Relaxed structures from a DFT study of cyclo[CCHCHCHCH] adsorbed on Ru/Si-terminated CsCl-type RuSi(110)

They can include metastable forms and reference structures, such as a clean host or a free molecule. Learned potentials proposed many of the starting structures, and made any amorphous part.

A slab (C5H4Ru32Si32), relaxed in rev-vdW-DF2 with the first 32 atoms held:
73
Lattice="10.1525 0 0 -3.3842 9.5719 0 0 0 22.5" pbc="T T F"
Ru 0.846 1.196 6
Si 3.384 1.196 6
Ru 5.922 1.196 6
Si 8.46 1.196 6
Si 0 3.59 6
Ru 2.538 3.59 6
Si 5.076 3.59 6
Ru 7.614 3.59 6
Ru -0.846 5.982 6
Si 1.692 5.982 6
Ru 4.23 5.982 6
Si 6.768 5.982 6
Si -1.692 8.375 6
Ru 0.846 8.375 6
Si 3.384 8.375 6
Ru 5.922 8.375 6
Si 0 0 8.072
Ru 2.538 0 8.072
Si 5.076 0 8.072
Ru 7.614 0 8.072
Ru -0.846 2.393 8.072
Si 1.692 2.393 8.072
Ru 4.23 2.393 8.072
Si 6.768 2.393 8.072
Si -1.692 4.786 8.072
Ru 0.846 4.786 8.072
Si 3.384 4.786 8.072
Ru 5.922 4.786 8.072
Ru -2.538 7.179 8.072
Si 0 7.179 8.072
Ru 2.538 7.179 8.072
Si 5.076 7.179 8.072
Ru 0.844 1.197 10.083
Ru 5.908 1.202 10.087
Ru 2.537 3.592 10.083
Ru 7.606 3.589 10.086
Ru -0.848 5.991 10.086
Ru 4.257 5.978 10.126
Ru 0.837 8.388 10.087
Ru 5.937 8.353 10.125
Si 3.378 1.2 10.174
Si 8.459 1.195 10.164
Si 0.001 3.588 10.181
Si 5.072 3.575 10.184
Si 1.693 5.984 10.164
Si 6.772 5.979 10.246
Si -1.68 8.384 10.183
Si 3.378 8.379 10.182
Ru 2.519 0.029 12.122
Ru 7.6 0.048 12.122
Ru 4.196 2.4 12.122
Ru 9.307 2.37 12.121
Ru 0.867 4.792 12.121
Ru 2.486 7.176 12.123
Si 5.069 0.005 12.237
Si -1.629 4.74 12.211
Ru 5.997 4.716 12.19
Si 3.403 4.805 12.205
Ru -2.449 7.131 12.19
Si 6.757 9.546 12.205
Si 1.675 2.404 12.251
Si 6.765 2.407 12.301
Si -0.016 7.176 12.302
Si 4.859 7.33 12.53
C 5.904 6.591 13.88
C 5.804 5.224 14.381
C 7.161 7.14 14.38
H 4.844 4.771 14.634
H -2.887 8.196 14.635
C 6.983 4.99 15.206
C 7.773 6.107 15.205
H 7.183 4.058 15.733
H -1.433 6.229 15.731

A slab (C5H4Ru32Si32), relaxed in rev-vdW-DF2 with the first 32 atoms held:
73
Lattice="10.1525 0 0 -3.3842 9.5719 0 0 0 22.5" pbc="T T F"
Ru 0.846 1.196 6
Si 3.384 1.196 6
Ru 5.922 1.196 6
Si 8.46 1.196 6
Si 0 3.59 6
Ru 2.538 3.59 6
Si 5.076 3.59 6
Ru 7.614 3.59 6
Ru -0.846 5.982 6
Si 1.692 5.982 6
Ru 4.23 5.982 6
Si 6.768 5.982 6
Si -1.692 8.375 6
Ru 0.846 8.375 6
Si 3.384 8.375 6
Ru 5.922 8.375 6
Si 0 0 8.072
Ru 2.538 0 8.072
Si 5.076 0 8.072
Ru 7.614 0 8.072
Ru -0.846 2.393 8.072
Si 1.692 2.393 8.072
Ru 4.23 2.393 8.072
Si 6.768 2.393 8.072
Si -1.692 4.786 8.072
Ru 0.846 4.786 8.072
Si 3.384 4.786 8.072
Ru 5.922 4.786 8.072
Ru -2.538 7.179 8.072
Si 0 7.179 8.072
Ru 2.538 7.179 8.072
Si 5.076 7.179 8.072
Ru 0.86 1.19 10.097
Ru 5.918 1.187 10.075
Ru 2.557 3.575 10.077
Ru 7.622 3.596 10.075
Ru 4.25 5.969 10.076
Ru 5.933 8.364 10.097
Si 3.376 1.204 10.202
Si 8.438 1.212 10.173
Si -0.005 3.588 10.151
Si 5.083 3.584 10.154
Ru -0.884 6.035 10.188
Si 1.724 5.959 10.17
Si 6.758 5.987 10.202
Ru 0.783 8.393 10.188
Si 3.383 8.381 10.15
Si -1.711 8.387 10.258
Si 10.051 0.072 12.141
Ru -0.847 2.42 12.108
Ru 4.276 2.397 12.116
Ru 0.878 4.7 12.097
Ru 5.933 4.739 12.116
Ru 2.632 7.178 12.097
Ru 4.205 9.564 12.108
Si 5.081 0.017 12.215
Si 8.445 4.777 12.214
Ru 2.411 0.074 12.305
Si 1.715 2.394 12.268
Si 6.798 2.372 12.282
Si 3.391 4.781 12.265
Si 5.083 7.156 12.268
Ru 7.499 7.271 12.304
Si 0.285 6.981 12.362
C -0.599 7.603 13.864
C -1.887 7.054 14.3
C -0.522 9.001 14.303
C -2.732 8.189 14.493
C -1.877 9.408 14.495
H -2.043 6.056 14.704
H 0.363 9.487 14.71
H 1.185 0.771 14.951
H 6.431 8.172 14.951
